Relaxed surfaces of CoIr3 (Pm-3m)

Miller indices refer to the conventional cell with roughly a = 3.8 Å. A slab's termination, or an adsorbate's site, needn't be the most stable one. Unless it was free, the lattice is the bulk crystal's, which may come from another functional.

A (310) slab (10 Co and 30 Ir atoms, net moment 0.7 μB), relaxed in r2SCAN with the first 16 atoms held:
40
Lattice="3.7719 0 0 0 11.9823 0 0 0 25.7032" pbc="T T F"
Ir 1.886 1.797 10.755
Ir 1.886 7.789 10.755
Ir 0 3.595 11.354
Co 0 9.586 11.354
Ir 1.886 5.392 11.953
Ir 1.886 11.383 11.953
Co 0 1.198 12.552
Ir 0 7.189 12.552
Ir 1.886 2.996 13.151
Ir 1.886 8.987 13.151
Co 0 4.793 13.75
Ir 0 10.784 13.75
Ir 1.886 0.599 14.349
Ir 1.886 6.59 14.349
Ir 0 2.396 14.949
Co 0 8.388 14.949
Ir 1.886 2.992 7.322
Ir 1.886 9.003 7.298
Ir 0 4.754 7.858
Co 0 10.743 7.9
Ir 1.886 0.666 8.335
Ir 1.886 6.555 8.349
Ir 0 8.38 8.939
Co 0 2.429 8.997
Ir 1.886 4.197 9.589
Ir 1.886 10.222 9.554
Ir 0 0.029 10.109
Co 0 6.029 10.146
Ir 1.886 4.16 15.568
Ir 1.886 10.153 15.559
Ir 0 5.945 16.113
Co 0 11.975 16.115
Ir 1.886 1.813 16.777
Ir 1.886 7.813 16.817
Co 0 3.588 17.264
Ir 0 9.627 17.326
Ir 1.886 11.424 17.835
Ir 1.886 5.432 17.869
Ir 0 1.141 18.415
Co 0 7.198 18.351

A (210) slab (14 Co and 42 Ir atoms), relaxed in r2SCAN with the first 24 atoms held:
56
Lattice="7.5783 0 0 0 8.4651 0 0 0 26.9828" pbc="T T F"
Co 0 3.361 11.381
Co 3.789 3.361 11.381
Ir 1.895 7.594 11.381
Ir 5.684 7.594 11.381
Ir 1.895 1.665 12.225
Ir 5.684 1.665 12.225
Ir 0 5.898 12.225
Ir 3.789 5.898 12.225
Ir 1.895 4.202 13.069
Ir 5.684 4.202 13.069
Co 0 8.434 13.069
Co 3.789 8.434 13.069
Ir 0 2.506 13.913
Ir 3.789 2.506 13.913
Ir 1.895 6.738 13.913
Ir 5.684 6.738 13.913
Ir 1.895 0.809 14.758
Ir 5.684 0.809 14.758
Co 0 5.042 14.758
Co 3.789 5.042 14.758
Ir 1.895 3.346 15.602
Ir 5.684 3.346 15.602
Ir 0 7.578 15.602
Ir 3.789 7.578 15.602
Ir 1.895 3.43 7.323
Co 0.056 1.727 8.186
Co 3.734 1.728 8.186
Ir 1.894 5.93 8.175
Ir 1.894 8.359 8.807
Ir 5.684 0.065 8.916
Ir 0.009 4.228 8.914
Ir 3.78 4.228 8.914
Ir 5.684 2.568 9.596
Ir 1.894 2.51 9.709
Co 3.834 6.757 9.739
Co 7.534 6.757 9.739
Ir 5.684 5.082 10.432
Ir 0.022 0.805 10.513
Ir 3.767 0.805 10.513
Ir 1.895 5.062 10.57
Co 0.005 1.675 16.415
Co 3.784 1.675 16.415
Ir 1.895 5.878 16.383
Ir 5.684 5.871 16.486
Ir 1.895 8.422 17.226
Ir 3.817 4.181 17.328
Ir 7.551 4.182 17.328
Ir 5.684 8.384 17.368
Co 0.008 6.695 18.028
Co 3.781 6.695 18.028
Ir 5.684 2.403 18.058
Ir 1.895 2.504 18.158
Ir 1.895 5.104 18.823
Ir 0.064 0.761 18.852
Ir 3.725 0.761 18.852
Ir 1.895 7.555 19.624
